Relaxed surfaces of GeSeGa2 (I-42d)

Miller indices refer to the conventional cell with roughly a = 5.7 Å, c = 11.4 Å. A slab's termination, or an adsorbate's site, needn't be the most stable one. Unless it was free, the lattice is the bulk crystal's, which may come from another functional.

A (110) slab (12 Ga, 6 Ge and 6 Se atoms), relaxed in r2SCAN+rVV10:
24
Lattice="7.0357 0 0 -2.4112 6.6096 0 0 0 24.1945" pbc="T T F"
Ge -1.101 3.106 6.546
Se 3.504 0.052 7.057
Ga -0.974 5.376 7.465
Ga 3.792 2.507 7.555
Ga -0.064 2.635 8.766
Se 6.977 0.054 9.017
Ge 2.213 3.386 9.138
Ga 2.173 5.799 9.155
Se 5.734 3.353 10.988
Ge 3.464 0.066 11.112
Ga 3.318 2.479 11.096
Ga -1.237 5.888 11.16
Ga 2.281 5.888 13.035
Ge 6.982 0.066 13.082
Ga -0.199 2.479 13.098
Se 2.216 3.353 13.206
Ga -1.345 5.799 15.039
Ge 5.73 3.386 15.057
Se 3.459 0.054 15.178
Ga 3.453 2.635 15.428
Ga 0.274 2.507 16.64
Ga 2.544 5.376 16.73
Se -0.014 0.052 17.138
Ge 2.417 3.106 17.649

A (102) slab (24 Ga, 12 Ge and 12 Se atoms), relaxed in r2SCAN+rVV10:
48
Lattice="5.7041 0 0 0 16.2196 0 0 0 24.2486" pbc="T T F"
Ge 3.022 10.151 6.525
Ge 3.094 6.089 6.613
Se 2.856 2.028 7.041
Se 2.847 14.245 6.988
Ga 1.87 8.151 7.348
Ga 1.697 11.966 7.456
Ga 1.8 4.27 7.55
Ga 1.647 16.217 7.674
Ga 4.167 10.171 8.717
Ga 3.968 6.123 8.947
Ge 5.589 12.121 9.017
Ga 4.315 14.166 9.007
Se 5.63 8.099 9.06
Ge 5.527 0.02 9.195
Ga 4.171 2.013 9.212
Se 5.609 4.072 9.169
Se 2.767 10.136 10.997
Ga 1.344 0.122 11.109
Ge 2.777 6.114 11.069
Ga 1.213 12.132 11.054
Se 2.752 14.202 11.065
Ge 2.76 2.079 11.172
Ga 1.441 4.105 11.246
Ga 1.317 8.039 11.207
Ga 4.169 6.218 13.041
Ga 4.293 10.152 13.002
Ge 5.612 12.178 13.076
Ga 4.196 14.134 13.14
Se 5.604 0.054 13.184
Ga 4.065 2.124 13.194
Ge 5.629 8.142 13.179
Se 5.619 4.12 13.252
Ga 1.319 12.244 15.036
Se 2.757 10.185 15.079
Ge 2.675 14.236 15.053
Ga 1.463 0.091 15.241
Ge 2.737 2.136 15.232
Se 2.778 6.157 15.189
Ga 1.116 8.134 15.301
Ga 1.315 4.085 15.531
Ga 4.499 14.259 16.575
Ga 4.652 9.987 16.699
Ga 4.549 2.29 16.792
Ga 4.722 6.105 16.901
Se 0.004 12.229 17.207
Se 5.699 0.012 17.26
Ge 0.242 8.167 17.636
Ge 0.17 4.105 17.724

A (211) slab (20 Ga, 10 Ge and 10 Se atoms), relaxed in r2SCAN+rVV10 with the first 14 atoms held:
40
Lattice="7.0357 0 0 0.0989 10.7034 0 0 0 25.9765" pbc="T T F"
Ga 4.749 10.046 10.965
Ge 5.929 5.362 11.329
Ga 3.641 6.095 11.534
Ge 4.723 1.541 11.951
Ga 2.435 2.209 12.316
Se 3.617 8.424 12.574
Ga 1.231 9.222 12.991
Se 2.411 4.602 13.197
Ga 7.061 5.465 13.455
Ge 1.206 0.781 13.819
Ga 5.953 1.514 14.025
Ge 0.099 7.664 14.442
Ga 4.847 8.332 14.806
Se 5.929 3.842 15.065
Ge 6.96 9.972 6.761
Se 6.158 7.578 7.503
Ga 4.995 0.514 7.762
Se 4.833 2.98 8.09
Ga 3.898 7.748 8.34
Ge 3.407 9.989 8.907
Ga 1.061 10.518 8.928
Ga 2.746 3.797 9.002
Ge 2.404 6.154 9.385
Ga 7.084 6.832 9.73
Se 1.141 2.223 9.982
Ga 5.826 3.104 10.466
Se 7.104 9.137 10.769
Se 4.72 0.024 15.628
Ga 3.6 4.68 15.582
Ga 2.298 0.83 15.979
Ge 3.639 6.968 16.425
Ga 1.335 7.659 16.544
Ge 2.284 3.106 16.917
Ga 6.977 3.701 17.524
Se 1.475 9.913 17.595
Ga 5.379 7.878 17.909
Ga 6.074 10.446 17.948
Se 0.133 6.217 18.261
Ga 4.044 2.605 18.443
Ge 6.155 1.964 19.279

A (101) slab (12 Ga, 6 Ge and 6 Se atoms), relaxed in r2SCAN+rVV10 with the first 10 atoms held:
24
Lattice="5.7041 0 0 -2.852 6.4317 0 0 0 28.5303" pbc="T T F"
Se 0 1.319 11.335
Ga 1.426 5.773 12.083
Ge 2.852 3.902 12.613
Ga 1.547 1.978 13.252
Ge 2.852 0.054 13.891
Ga -1.426 4.615 14.422
Se 0 2.638 15.17
Ga 4.157 0.714 15.809
Se 2.852 5.221 16.448
Ga 1.426 3.243 17.195
Ge -2.47 6.381 7.006
Ga 4.392 1.516 7.538
Ga 1.832 4.886 8.331
Ge 2.735 2.664 8.787
Ga 1.302 0.719 9.243
Se -0.001 5.215 9.994
Ga 4.161 3.215 10.717
Ge 2.89 1.4 17.734
Ga -1.309 5.956 18.478
Ge -0.067 3.928 18.978
Ga 4.28 2.014 19.647
Se 0.063 0.129 20.37
Ga 1.835 4.36 20.393
Se 3.067 2.784 21.586
